Relaxed structures from a DFT study of N at the Σ9 (111)/(-1-15)[1-10] asymmetric tilt grain boundary in fcc Cu

They can include metastable forms and reference structures, such as a clean host or a free molecule. Learned potentials proposed many of the starting structures, and made any amorphous part.

A slab (216 Cu and 1 N atoms), relaxed in r2SCAN with the first 36 atoms held:
217
Lattice="7.5851 0 0 0 13.1378 0 0 0 36.36" pbc="T T F"
Cu 0.634 2.524 16.839
Cu 3.162 2.524 16.839
Cu 5.69 2.524 16.839
Cu 1.898 9.424 17.022
Cu 4.426 9.424 17.022
Cu 6.955 9.424 17.022
Cu 0.634 4.901 17.358
Cu 3.162 4.901 17.358
Cu 5.69 4.901 17.358
Cu 0.634 11.555 17.568
Cu 3.162 11.555 17.568
Cu 5.69 11.555 17.568
Cu 1.898 0.599 17.704
Cu 4.426 0.599 17.704
Cu 6.955 0.599 17.704
Cu 0.634 7.413 17.713
Cu 3.162 7.413 17.713
Cu 5.69 7.413 17.713
Cu 1.898 3.541 19.184
Cu 4.426 3.541 19.184
Cu 6.955 3.541 19.184
Cu 0.634 10.026 19.457
Cu 3.162 10.026 19.457
Cu 5.69 10.026 19.457
Cu 0.634 1.389 19.61
Cu 3.162 1.389 19.61
Cu 5.69 1.389 19.61
Cu 0.634 5.734 19.612
Cu 3.162 5.734 19.612
Cu 5.69 5.734 19.612
Cu 1.898 12.249 19.642
Cu 4.426 12.249 19.642
Cu 6.955 12.249 19.642
Cu 1.898 7.91 19.709
Cu 4.426 7.91 19.709
Cu 6.955 7.91 19.709
N 0.655 0.08 6.292
Cu 0.652 5.73 6.541
Cu 3.179 5.724 6.534
Cu 5.709 5.724 6.534
Cu 1.968 11.867 6.457
Cu 4.447 11.855 6.509
Cu 6.926 11.864 6.458
Cu 1.918 7.928 6.803
Cu 4.443 7.916 6.811
Cu 6.968 7.928 6.803
Cu 1.944 1.309 6.982
Cu 6.944 1.304 6.98
Cu 4.444 1.246 7.053
Cu 1.923 3.782 7.624
Cu 4.445 3.753 7.596
Cu 6.965 3.78 7.619
Cu 0.655 10.028 7.576
Cu 3.181 10.036 7.571
Cu 5.713 10.037 7.574
Cu 0.651 12.708 8.42
Cu 3.186 12.7 8.406
Cu 5.702 12.699 8.406
Cu 1.917 6.165 8.548
Cu 4.444 6.151 8.544
Cu 6.972 6.165 8.548
Cu 3.172 2.049 9.002
Cu 5.715 2.047 9
Cu 0.651 2.057 9.018
Cu 4.447 8.539 9.162
Cu 1.919 8.553 9.155
Cu 6.975 8.552 9.156
Cu 1.913 10.961 9.683
Cu 4.441 10.954 9.69
Cu 6.969 10.96 9.683
Cu 0.65 4.421 9.78
Cu 3.183 4.413 9.779
Cu 5.702 4.414 9.779
Cu 1.913 0.306 10.436
Cu 4.44 0.308 10.432
Cu 6.967 0.306 10.436
Cu 0.65 6.885 10.577
Cu 3.177 6.879 10.577
Cu 5.712 6.881 10.576
Cu 1.912 2.711 11.114
Cu 4.439 2.709 11.113
Cu 6.965 2.71 11.115
Cu 0.649 9.296 11.182
Cu 3.176 9.294 11.186
Cu 5.706 9.295 11.185
Cu 0.642 11.705 11.743
Cu 1.909 5.144 11.836
Cu 4.438 5.146 11.836
Cu 6.966 5.141 11.836
Cu 3.171 11.705 11.75
Cu 5.699 11.705 11.75
Cu 0.643 1.034 12.513
Cu 3.171 1.032 12.517
Cu 5.698 1.031 12.516
Cu 1.91 7.622 12.658
Cu 4.438 7.617 12.654
Cu 6.968 7.621 12.658
Cu 0.642 3.447 13.188
Cu 3.17 3.45 13.188
Cu 5.698 3.451 13.187
Cu 1.904 10.014 13.231
Cu 4.434 10.009 13.232
Cu 6.964 10.013 13.231
Cu 1.9 12.431 13.77
Cu 4.431 12.43 13.77
Cu 6.962 12.432 13.771
Cu 0.64 5.855 13.87
Cu 3.17 5.854 13.873
Cu 5.698 5.856 13.873
Cu 1.905 1.811 14.6
Cu 4.433 1.812 14.602
Cu 6.96 1.81 14.6
Cu 0.64 8.387 14.809
Cu 3.169 8.384 14.804
Cu 5.698 8.384 14.803
Cu 1.9 4.143 15.294
Cu 4.429 4.142 15.295
Cu 6.958 4.142 15.295
Cu 0.633 10.784 15.261
Cu 3.161 10.784 15.257
Cu 5.69 10.783 15.258
Cu 0.639 0.056 15.727
Cu 3.166 0.055 15.724
Cu 5.694 0.054 15.724
Cu 1.899 6.534 15.861
Cu 4.428 6.537 15.861
Cu 6.957 6.535 15.861
Cu 0.639 2.891 21.51
Cu 3.168 2.89 21.512
Cu 5.696 2.89 21.512
Cu 1.903 0.657 21.645
Cu 4.432 0.657 21.645
Cu 6.96 0.657 21.645
Cu 1.903 5.02 21.62
Cu 4.431 5.02 21.619
Cu 6.96 5.02 21.619
Cu 1.905 9.424 21.642
Cu 4.433 9.424 21.643
Cu 6.962 9.425 21.641
Cu 0.639 7.204 21.715
Cu 3.167 7.205 21.715
Cu 5.696 7.205 21.715
Cu 0.64 11.578 21.662
Cu 3.168 11.577 21.662
Cu 5.696 11.578 21.662
Cu 1.912 2.142 23.637
Cu 4.44 2.142 23.637
Cu 6.969 2.142 23.637
Cu 0.646 4.308 23.669
Cu 3.174 4.308 23.67
Cu 5.703 4.308 23.67
Cu 1.909 6.487 23.737
Cu 4.438 6.487 23.737
Cu 6.966 6.487 23.737
Cu 0.647 8.692 23.72
Cu 3.175 8.692 23.722
Cu 5.704 8.692 23.721
Cu 1.91 10.877 23.721
Cu 4.439 10.877 23.722
Cu 6.967 10.877 23.721
Cu 0.647 13.071 23.697
Cu 3.175 13.071 23.697
Cu 5.704 13.071 23.697
Cu 0.646 1.404 25.726
Cu 3.174 1.404 25.726
Cu 5.703 1.404 25.725
Cu 1.91 3.586 25.737
Cu 4.438 3.586 25.737
Cu 6.967 3.586 25.736
Cu 0.646 5.764 25.779
Cu 3.175 5.764 25.78
Cu 5.703 5.765 25.78
Cu 1.91 7.959 25.784
Cu 4.439 7.959 25.784
Cu 6.968 7.959 25.784
Cu 0.646 10.151 25.782
Cu 3.174 10.151 25.782
Cu 5.703 10.151 25.782
Cu 1.909 12.346 25.766
Cu 4.438 12.346 25.766
Cu 6.966 12.346 25.766
Cu 1.92 0.679 27.799
Cu 4.449 0.679 27.799
Cu 6.977 0.678 27.799
Cu 0.655 2.863 27.797
Cu 3.183 2.863 27.797
Cu 5.712 2.863 27.797
Cu 1.919 5.045 27.826
Cu 4.448 5.046 27.826
Cu 6.976 5.045 27.826
Cu 0.656 7.235 27.839
Cu 3.185 7.236 27.838
Cu 5.713 7.236 27.839
Cu 1.92 9.427 27.838
Cu 4.448 9.428 27.838
Cu 6.976 9.427 27.838
Cu 0.655 11.62 27.825
Cu 3.184 11.621 27.825
Cu 5.712 11.621 27.825
Cu 1.924 2.136 29.843
Cu 4.452 2.136 29.843
Cu 6.981 2.136 29.842
Cu 0.66 13.088 29.848
Cu 3.189 13.089 29.849
Cu 5.717 13.088 29.848
Cu 0.659 4.318 29.86
Cu 3.188 4.318 29.86
Cu 5.716 4.318 29.86
Cu 1.925 6.508 29.876
Cu 4.453 6.508 29.877
Cu 6.981 6.508 29.877
Cu 0.66 8.701 29.879
Cu 3.188 8.701 29.879
Cu 5.716 8.701 29.879
Cu 1.924 10.895 29.869
Cu 4.452 10.895 29.869
Cu 6.981 10.895 29.869

A slab (216 Cu and 1 N atoms), relaxed in r2SCAN with the first 36 atoms held:
217
Lattice="7.5851 0 0 0 13.1378 0 0 0 36.36" pbc="T T F"
Cu 0.634 2.524 16.839
Cu 3.162 2.524 16.839
Cu 5.69 2.524 16.839
Cu 1.898 9.424 17.022
Cu 4.426 9.424 17.022
Cu 6.955 9.424 17.022
Cu 0.634 4.901 17.358
Cu 3.162 4.901 17.358
Cu 5.69 4.901 17.358
Cu 0.634 11.555 17.568
Cu 3.162 11.555 17.568
Cu 5.69 11.555 17.568
Cu 1.898 0.599 17.704
Cu 4.426 0.599 17.704
Cu 6.955 0.599 17.704
Cu 0.634 7.413 17.713
Cu 3.162 7.413 17.713
Cu 5.69 7.413 17.713
Cu 1.898 3.541 19.184
Cu 4.426 3.541 19.184
Cu 6.955 3.541 19.184
Cu 0.634 10.026 19.457
Cu 3.162 10.026 19.457
Cu 5.69 10.026 19.457
Cu 0.634 1.389 19.61
Cu 3.162 1.389 19.61
Cu 5.69 1.389 19.61
Cu 0.634 5.734 19.612
Cu 3.162 5.734 19.612
Cu 5.69 5.734 19.612
Cu 1.898 12.249 19.642
Cu 4.426 12.249 19.642
Cu 6.955 12.249 19.642
Cu 1.898 7.91 19.709
Cu 4.426 7.91 19.709
Cu 6.955 7.91 19.709
Cu 3.194 5.816 6.518
Cu 5.703 5.817 6.519
Cu 0.655 5.867 6.499
Cu 1.926 11.866 6.487
Cu 4.453 11.919 6.486
Cu 6.978 11.862 6.485
Cu 1.926 7.996 6.804
Cu 4.447 7.994 6.8
Cu 6.97 7.997 6.806
Cu 1.979 1.185 6.959
Cu 4.453 1.234 7.047
Cu 6.927 1.178 6.956
N 0.657 2.53 6.986
Cu 1.951 3.84 7.503
Cu 6.939 3.834 7.5
Cu 4.445 3.82 7.615
Cu 0.661 10.068 7.607
Cu 3.195 10.078 7.604
Cu 5.709 10.074 7.601
Cu 0.658 12.672 8.398
Cu 3.183 12.694 8.392
Cu 5.72 12.692 8.393
Cu 1.924 6.179 8.535
Cu 4.449 6.187 8.543
Cu 6.973 6.178 8.534
Cu 0.655 2.041 9.015
Cu 5.701 2.049 9.006
Cu 3.194 2.05 9.007
Cu 1.928 8.562 9.169
Cu 4.454 8.56 9.164
Cu 6.979 8.564 9.168
Cu 1.92 10.966 9.712
Cu 4.449 10.967 9.707
Cu 6.976 10.968 9.713
Cu 0.653 4.427 9.762
Cu 3.175 4.424 9.752
Cu 5.717 4.421 9.752
Cu 1.918 0.311 10.425
Cu 4.445 0.305 10.428
Cu 6.974 0.309 10.426
Cu 0.656 6.89 10.57
Cu 3.186 6.888 10.577
Cu 5.711 6.888 10.578
Cu 1.913 2.717 11.11
Cu 4.442 2.72 11.104
Cu 6.971 2.717 11.111
Cu 0.654 9.299 11.197
Cu 3.184 9.299 11.196
Cu 5.711 9.301 11.195
Cu 1.911 5.146 11.822
Cu 4.441 5.146 11.825
Cu 6.97 5.145 11.823
Cu 0.649 11.712 11.763
Cu 3.176 11.712 11.766
Cu 5.705 11.714 11.764
Cu 0.647 1.035 12.505
Cu 3.178 1.037 12.509
Cu 5.702 1.038 12.508
Cu 1.915 7.621 12.659
Cu 4.443 7.624 12.664
Cu 6.97 7.619 12.659
Cu 0.644 3.454 13.186
Cu 3.174 3.454 13.186
Cu 5.7 3.454 13.185
Cu 1.911 10.015 13.24
Cu 4.438 10.014 13.241
Cu 6.966 10.013 13.241
Cu 1.906 12.441 13.778
Cu 4.436 12.437 13.779
Cu 6.965 12.44 13.778
Cu 0.644 5.853 13.868
Cu 3.17 5.853 13.867
Cu 5.7 5.854 13.867
Cu 1.907 1.813 14.591
Cu 4.436 1.813 14.596
Cu 6.966 1.813 14.592
Cu 0.643 8.385 14.809
Cu 3.171 8.385 14.811
Cu 5.7 8.388 14.813
Cu 1.903 4.142 15.295
Cu 4.431 4.142 15.297
Cu 6.958 4.142 15.296
Cu 0.636 10.789 15.261
Cu 3.164 10.788 15.261
Cu 5.694 10.79 15.26
Cu 0.64 0.062 15.73
Cu 3.168 0.062 15.728
Cu 5.698 0.062 15.728
Cu 1.901 6.534 15.859
Cu 4.43 6.533 15.857
Cu 6.958 6.533 15.86
Cu 0.643 2.892 21.511
Cu 3.171 2.892 21.509
Cu 5.7 2.892 21.509
Cu 1.906 0.658 21.645
Cu 4.434 0.658 21.644
Cu 6.963 0.658 21.645
Cu 1.905 5.022 21.62
Cu 4.434 5.021 21.619
Cu 6.962 5.022 21.62
Cu 1.907 9.425 21.642
Cu 4.435 9.425 21.642
Cu 6.963 9.425 21.642
Cu 0.641 7.206 21.715
Cu 3.169 7.206 21.715
Cu 5.698 7.206 21.715
Cu 0.642 11.579 21.662
Cu 3.17 11.578 21.662
Cu 5.698 11.578 21.662
Cu 1.917 2.144 23.636
Cu 4.445 2.144 23.635
Cu 6.973 2.144 23.636
Cu 0.651 4.309 23.67
Cu 3.179 4.31 23.669
Cu 5.708 4.309 23.669
Cu 1.914 6.488 23.737
Cu 4.443 6.488 23.737
Cu 6.971 6.488 23.737
Cu 0.652 8.694 23.722
Cu 3.18 8.693 23.722
Cu 5.709 8.693 23.722
Cu 1.915 10.878 23.721
Cu 4.444 10.878 23.721
Cu 6.972 10.878 23.721
Cu 0.651 13.073 23.698
Cu 3.18 13.073 23.697
Cu 5.708 13.073 23.697
Cu 0.653 1.406 25.726
Cu 3.182 1.406 25.725
Cu 5.71 1.406 25.725
Cu 1.917 3.587 25.737
Cu 4.446 3.587 25.736
Cu 6.974 3.587 25.737
Cu 0.653 5.766 25.78
Cu 3.181 5.766 25.78
Cu 5.71 5.766 25.78
Cu 1.918 7.961 25.785
Cu 4.446 7.96 25.785
Cu 6.974 7.961 25.785
Cu 0.653 10.153 25.783
Cu 3.181 10.153 25.782
Cu 5.71 10.153 25.782
Cu 1.917 12.348 25.766
Cu 4.446 12.348 25.766
Cu 6.974 12.348 25.767
Cu 1.929 0.681 27.799
Cu 4.457 0.68 27.799
Cu 6.985 0.681 27.799
Cu 0.663 2.865 27.797
Cu 3.192 2.865 27.797
Cu 5.72 2.865 27.797
Cu 1.927 5.047 27.826
Cu 4.456 5.047 27.826
Cu 6.984 5.047 27.826
Cu 0.664 7.238 27.84
Cu 3.192 7.238 27.839
Cu 5.721 7.238 27.839
Cu 1.927 9.429 27.839
Cu 4.456 9.429 27.838
Cu 6.984 9.429 27.839
Cu 0.664 11.623 27.826
Cu 3.192 11.622 27.825
Cu 5.721 11.622 27.825
Cu 1.933 2.138 29.844
Cu 4.461 2.138 29.843
Cu 6.989 2.138 29.843
Cu 0.669 13.091 29.849
Cu 3.198 13.09 29.849
Cu 5.726 13.09 29.849
Cu 0.668 4.32 29.861
Cu 3.196 4.32 29.861
Cu 5.725 4.32 29.861
Cu 1.933 6.509 29.878
Cu 4.461 6.51 29.878
Cu 6.99 6.51 29.878
Cu 0.668 8.703 29.881
Cu 3.197 8.703 29.881
Cu 5.725 8.703 29.881
Cu 1.933 10.897 29.87
Cu 4.461 10.897 29.87
Cu 6.989 10.898 29.87

A slab (215 Cu and 1 N atoms), relaxed in r2SCAN with the first 36 atoms held:
216
Lattice="7.5851 0 0 0 13.1378 0 0 0 36.36" pbc="T T F"
Cu 0.634 2.524 16.839
Cu 3.162 2.524 16.839
Cu 5.69 2.524 16.839
Cu 1.898 9.424 17.022
Cu 4.426 9.424 17.022
Cu 6.955 9.424 17.022
Cu 0.634 4.901 17.358
Cu 3.162 4.901 17.358
Cu 5.69 4.901 17.358
Cu 0.634 11.555 17.568
Cu 3.162 11.555 17.568
Cu 5.69 11.555 17.568
Cu 1.898 0.599 17.704
Cu 4.426 0.599 17.704
Cu 6.955 0.599 17.704
Cu 0.634 7.413 17.713
Cu 3.162 7.413 17.713
Cu 5.69 7.413 17.713
Cu 1.898 3.541 19.184
Cu 4.426 3.541 19.184
Cu 6.955 3.541 19.184
Cu 0.634 10.026 19.457
Cu 3.162 10.026 19.457
Cu 5.69 10.026 19.457
Cu 0.634 1.389 19.61
Cu 3.162 1.389 19.61
Cu 5.69 1.389 19.61
Cu 0.634 5.734 19.612
Cu 3.162 5.734 19.612
Cu 5.69 5.734 19.612
Cu 1.898 12.249 19.642
Cu 4.426 12.249 19.642
Cu 6.955 12.249 19.642
Cu 1.898 7.91 19.709
Cu 4.426 7.91 19.709
Cu 6.955 7.91 19.709
Cu 0.656 5.367 6.476
Cu 3.184 5.371 6.479
Cu 5.713 5.441 6.479
Cu 4.489 12.069 6.464
Cu 6.928 12.067 6.462
N 1.917 9.103 6.919
Cu 0.597 7.761 6.971
Cu 3.241 7.768 6.972
Cu 1.922 1.235 7.082
Cu 4.447 1.295 7.082
Cu 6.984 1.292 7.083
Cu 5.711 7.82 7.073
Cu 0.607 10.293 7.589
Cu 3.218 10.301 7.59
Cu 5.707 10.265 7.648
Cu 1.921 3.639 7.671
Cu 4.459 3.678 7.688
Cu 6.963 3.676 7.685
Cu 1.919 6.12 8.434
Cu 4.442 6.147 8.434
Cu 6.981 6.145 8.434
Cu 0.675 12.692 8.378
Cu 3.163 12.694 8.383
Cu 5.712 12.732 8.426
Cu 0.654 2 9.078
Cu 3.185 2 9.079
Cu 5.713 2.021 9.096
Cu 1.915 8.57 9.057
Cu 4.449 8.582 9.066
Cu 6.965 8.58 9.066
Cu 1.915 10.984 9.721
Cu 4.436 10.988 9.724
Cu 6.98 10.986 9.723
Cu 0.653 4.424 9.774
Cu 3.179 4.423 9.773
Cu 5.709 4.436 9.777
Cu 1.917 0.286 10.462
Cu 4.448 0.292 10.472
Cu 6.971 0.292 10.473
Cu 0.652 6.884 10.493
Cu 3.177 6.885 10.493
Cu 5.706 6.884 10.499
Cu 1.914 2.719 11.139
Cu 4.439 2.727 11.144
Cu 6.976 2.728 11.143
Cu 0.649 9.276 11.144
Cu 3.173 9.276 11.143
Cu 5.704 9.283 11.139
Cu 1.91 5.164 11.822
Cu 4.437 5.17 11.826
Cu 6.968 5.171 11.825
Cu 0.648 11.686 11.777
Cu 3.171 11.686 11.776
Cu 5.703 11.691 11.777
Cu 0.644 1.029 12.529
Cu 3.176 1.032 12.529
Cu 5.704 1.041 12.539
Cu 1.909 7.609 12.611
Cu 4.439 7.612 12.613
Cu 6.964 7.612 12.612
Cu 0.645 3.466 13.194
Cu 3.172 3.467 13.194
Cu 5.701 3.468 13.191
Cu 1.905 9.99 13.223
Cu 4.434 9.991 13.221
Cu 6.961 9.991 13.22
Cu 1.906 12.421 13.785
Cu 4.432 12.423 13.781
Cu 6.963 12.424 13.78
Cu 0.641 5.869 13.869
Cu 3.168 5.869 13.868
Cu 5.697 5.867 13.87
Cu 1.906 1.815 14.6
Cu 4.434 1.818 14.607
Cu 6.963 1.819 14.608
Cu 0.64 8.373 14.783
Cu 3.168 8.373 14.783
Cu 5.697 8.375 14.789
Cu 1.901 4.147 15.297
Cu 4.43 4.15 15.294
Cu 6.959 4.15 15.295
Cu 0.633 10.773 15.255
Cu 3.165 10.774 15.255
Cu 5.692 10.774 15.256
Cu 0.639 0.054 15.727
Cu 3.167 0.056 15.727
Cu 5.696 0.054 15.724
Cu 1.901 6.537 15.864
Cu 4.428 6.538 15.863
Cu 6.957 6.538 15.863
Cu 0.641 2.891 21.511
Cu 3.169 2.891 21.511
Cu 5.698 2.89 21.512
Cu 1.904 0.658 21.645
Cu 4.432 0.658 21.645
Cu 6.961 0.658 21.645
Cu 1.904 5.021 21.62
Cu 4.433 5.02 21.62
Cu 6.961 5.02 21.62
Cu 1.905 9.424 21.643
Cu 4.433 9.424 21.642
Cu 6.962 9.425 21.642
Cu 0.64 7.205 21.716
Cu 3.168 7.205 21.716
Cu 5.697 7.204 21.715
Cu 0.64 11.578 21.662
Cu 3.168 11.578 21.662
Cu 5.696 11.577 21.662
Cu 1.913 2.143 23.638
Cu 4.441 2.142 23.638
Cu 6.97 2.142 23.638
Cu 0.648 4.309 23.671
Cu 3.176 4.309 23.671
Cu 5.704 4.308 23.67
Cu 1.911 6.487 23.739
Cu 4.44 6.487 23.738
Cu 6.968 6.487 23.738
Cu 0.648 8.692 23.722
Cu 3.177 8.692 23.723
Cu 5.705 8.692 23.721
Cu 1.912 10.877 23.722
Cu 4.44 10.877 23.721
Cu 6.969 10.877 23.721
Cu 0.648 13.072 23.698
Cu 3.176 13.072 23.698
Cu 5.705 13.071 23.697
Cu 0.649 1.404 25.728
Cu 3.177 1.404 25.727
Cu 5.706 1.404 25.726
Cu 1.913 3.586 25.739
Cu 4.441 3.586 25.738
Cu 6.969 3.586 25.738
Cu 0.648 5.764 25.782
Cu 3.176 5.764 25.781
Cu 5.705 5.764 25.781
Cu 1.912 7.959 25.786
Cu 4.441 7.959 25.785
Cu 6.969 7.959 25.785
Cu 0.647 10.151 25.783
Cu 3.176 10.151 25.784
Cu 5.704 10.151 25.782
Cu 1.912 12.346 25.768
Cu 4.44 12.346 25.767
Cu 6.969 12.346 25.767
Cu 1.923 0.679 27.801
Cu 4.451 0.679 27.8
Cu 6.98 0.679 27.8
Cu 0.658 2.863 27.799
Cu 3.186 2.863 27.799
Cu 5.714 2.863 27.798
Cu 1.922 5.045 27.828
Cu 4.45 5.045 27.828
Cu 6.979 5.045 27.828
Cu 0.658 7.236 27.84
Cu 3.187 7.236 27.841
Cu 5.715 7.236 27.84
Cu 1.921 9.428 27.84
Cu 4.45 9.427 27.84
Cu 6.978 9.427 27.839
Cu 0.658 11.621 27.826
Cu 3.186 11.621 27.826
Cu 5.714 11.62 27.826
Cu 1.927 2.136 29.846
Cu 4.455 2.136 29.845
Cu 6.983 2.135 29.845
Cu 0.662 4.318 29.863
Cu 3.19 4.318 29.863
Cu 5.719 4.318 29.863
Cu 1.927 6.508 29.879
Cu 4.455 6.508 29.879
Cu 6.983 6.507 29.879
Cu 0.662 8.701 29.881
Cu 3.191 8.701 29.882
Cu 5.719 8.701 29.881
Cu 1.927 10.896 29.872
Cu 4.455 10.895 29.872
Cu 6.983 10.895 29.871
Cu 0.663 13.088 29.851
Cu 3.192 13.088 29.851
Cu 5.72 13.088 29.851

A slab (215 Cu atoms), relaxed in r2SCAN with the first 36 atoms held:
215
Lattice="7.5851 0 0 0 13.1378 0 0 0 36.36" pbc="T T F"
Cu 0.634 2.524 16.839
Cu 3.162 2.524 16.839
Cu 5.691 2.524 16.839
Cu 1.898 9.424 17.022
Cu 4.426 9.424 17.022
Cu 6.955 9.424 17.022
Cu 0.634 4.901 17.358
Cu 3.162 4.901 17.358
Cu 5.691 4.901 17.358
Cu 0.634 11.555 17.568
Cu 3.162 11.555 17.568
Cu 5.691 11.555 17.568
Cu 1.898 0.599 17.704
Cu 4.426 0.599 17.704
Cu 6.955 0.599 17.704
Cu 0.634 7.413 17.713
Cu 3.162 7.413 17.713
Cu 5.691 7.413 17.713
Cu 1.898 3.542 19.184
Cu 4.426 3.542 19.184
Cu 6.955 3.542 19.184
Cu 0.634 10.026 19.457
Cu 3.162 10.026 19.457
Cu 5.691 10.026 19.457
Cu 0.634 1.389 19.61
Cu 3.162 1.389 19.61
Cu 5.691 1.389 19.61
Cu 0.634 5.735 19.612
Cu 3.162 5.735 19.612
Cu 5.691 5.735 19.612
Cu 1.898 12.249 19.642
Cu 4.426 12.249 19.642
Cu 6.955 12.249 19.642
Cu 1.898 7.91 19.709
Cu 4.426 7.91 19.709
Cu 6.955 7.91 19.709
Cu 0.664 5.758 6.54
Cu 3.191 5.758 6.54
Cu 5.72 5.758 6.54
Cu 4.488 11.899 6.512
Cu 6.952 11.9 6.512
Cu 1.928 7.968 6.822
Cu 4.449 7.962 6.814
Cu 6.99 7.962 6.814
Cu 1.929 1.299 7.065
Cu 4.455 1.258 7.057
Cu 6.989 1.258 7.057
Cu 1.925 3.801 7.617
Cu 4.455 3.79 7.612
Cu 6.982 3.79 7.611
Cu 0.667 10.092 7.623
Cu 3.189 10.092 7.622
Cu 5.721 10.053 7.579
Cu 0.701 12.678 8.33
Cu 3.153 12.678 8.33
Cu 5.72 12.723 8.395
Cu 1.926 6.181 8.553
Cu 4.454 6.18 8.55
Cu 6.982 6.179 8.55
Cu 0.659 2.053 9.008
Cu 3.193 2.053 9.008
Cu 5.718 2.072 9.016
Cu 1.926 8.571 9.164
Cu 4.458 8.567 9.165
Cu 6.98 8.567 9.165
Cu 1.924 10.981 9.684
Cu 4.449 10.985 9.684
Cu 6.984 10.986 9.684
Cu 0.657 4.426 9.776
Cu 3.187 4.425 9.775
Cu 5.715 4.432 9.778
Cu 1.922 0.305 10.405
Cu 4.446 0.313 10.41
Cu 6.984 0.313 10.411
Cu 0.658 6.898 10.579
Cu 3.186 6.898 10.579
Cu 5.715 6.898 10.58
Cu 1.919 2.714 11.106
Cu 4.445 2.721 11.112
Cu 6.978 2.72 11.112
Cu 0.656 9.31 11.191
Cu 3.184 9.31 11.191
Cu 5.712 9.315 11.185
Cu 5.709 11.722 11.746
Cu 1.916 5.153 11.832
Cu 4.443 5.157 11.834
Cu 6.972 5.156 11.834
Cu 0.654 11.717 11.751
Cu 3.179 11.717 11.752
Cu 0.65 1.034 12.497
Cu 3.179 1.033 12.497
Cu 5.707 1.038 12.502
Cu 1.915 7.629 12.662
Cu 4.444 7.63 12.661
Cu 6.971 7.63 12.661
Cu 0.648 3.455 13.181
Cu 3.174 3.454 13.181
Cu 5.704 3.456 13.18
Cu 1.912 10.019 13.239
Cu 4.442 10.021 13.236
Cu 6.968 10.021 13.236
Cu 1.909 12.441 13.776
Cu 4.438 12.441 13.772
Cu 6.966 12.441 13.772
Cu 0.644 5.859 13.871
Cu 3.172 5.859 13.872
Cu 5.701 5.86 13.872
Cu 1.909 1.812 14.587
Cu 4.437 1.814 14.59
Cu 6.966 1.814 14.59
Cu 0.643 8.39 14.811
Cu 3.173 8.39 14.811
Cu 5.701 8.391 14.813
Cu 1.903 4.142 15.293
Cu 4.431 4.142 15.292
Cu 6.96 4.142 15.293
Cu 0.638 10.791 15.261
Cu 3.169 10.791 15.26
Cu 5.696 10.791 15.261
Cu 0.641 0.063 15.727
Cu 3.171 0.063 15.727
Cu 5.699 0.063 15.726
Cu 1.903 6.536 15.86
Cu 4.431 6.535 15.862
Cu 6.96 6.535 15.862
Cu 0.645 2.893 21.51
Cu 3.174 2.893 21.51
Cu 5.702 2.893 21.511
Cu 1.907 0.66 21.645
Cu 4.436 0.66 21.645
Cu 6.964 0.66 21.645
Cu 1.908 5.023 21.62
Cu 4.436 5.023 21.621
Cu 6.964 5.023 21.621
Cu 1.909 9.426 21.642
Cu 4.437 9.427 21.642
Cu 6.966 9.427 21.642
Cu 0.643 7.207 21.716
Cu 3.171 7.207 21.716
Cu 5.7 7.207 21.716
Cu 0.643 11.58 21.663
Cu 3.171 11.58 21.663
Cu 5.7 11.58 21.663
Cu 1.92 2.146 23.637
Cu 4.449 2.146 23.637
Cu 6.977 2.146 23.637
Cu 0.654 4.312 23.671
Cu 3.182 4.312 23.671
Cu 5.711 4.312 23.671
Cu 1.917 6.491 23.739
Cu 4.445 6.491 23.739
Cu 6.974 6.491 23.739
Cu 0.655 8.696 23.723
Cu 3.183 8.696 23.723
Cu 5.712 8.696 23.722
Cu 1.919 10.881 23.722
Cu 4.447 10.881 23.722
Cu 6.975 10.881 23.722
Cu 0.655 13.075 23.698
Cu 3.183 13.076 23.698
Cu 5.712 13.075 23.698
Cu 0.657 1.409 25.727
Cu 3.185 1.41 25.727
Cu 5.714 1.409 25.727
Cu 1.921 3.591 25.738
Cu 4.449 3.591 25.738
Cu 6.977 3.591 25.738
Cu 0.656 5.769 25.782
Cu 3.184 5.769 25.782
Cu 5.713 5.769 25.782
Cu 1.921 7.964 25.786
Cu 4.449 7.964 25.786
Cu 6.977 7.964 25.786
Cu 0.656 10.156 25.783
Cu 3.184 10.156 25.783
Cu 5.713 10.156 25.783
Cu 1.92 12.351 25.767
Cu 4.449 12.351 25.767
Cu 6.977 12.351 25.767
Cu 1.933 0.685 27.8
Cu 4.461 0.685 27.8
Cu 6.989 0.685 27.8
Cu 0.667 2.869 27.799
Cu 3.196 2.869 27.799
Cu 5.724 2.869 27.798
Cu 1.931 5.051 27.828
Cu 4.46 5.051 27.828
Cu 6.988 5.051 27.828
Cu 0.668 7.242 27.841
Cu 3.196 7.242 27.841
Cu 5.725 7.242 27.841
Cu 1.931 9.433 27.84
Cu 4.46 9.433 27.84
Cu 6.988 9.433 27.84
Cu 0.668 11.626 27.826
Cu 3.196 11.626 27.826
Cu 5.724 11.626 27.826
Cu 1.937 2.142 29.846
Cu 4.466 2.142 29.846
Cu 6.994 2.142 29.845
Cu 0.672 4.324 29.864
Cu 3.201 4.324 29.864
Cu 5.729 4.324 29.863
Cu 1.937 6.514 29.88
Cu 4.466 6.514 29.88
Cu 6.994 6.514 29.88
Cu 0.672 8.707 29.882
Cu 3.201 8.707 29.882
Cu 5.729 8.707 29.883
Cu 1.937 10.902 29.872
Cu 4.466 10.902 29.872
Cu 6.994 10.902 29.872
Cu 0.674 13.095 29.851
Cu 3.202 13.095 29.85
Cu 5.731 13.095 29.851
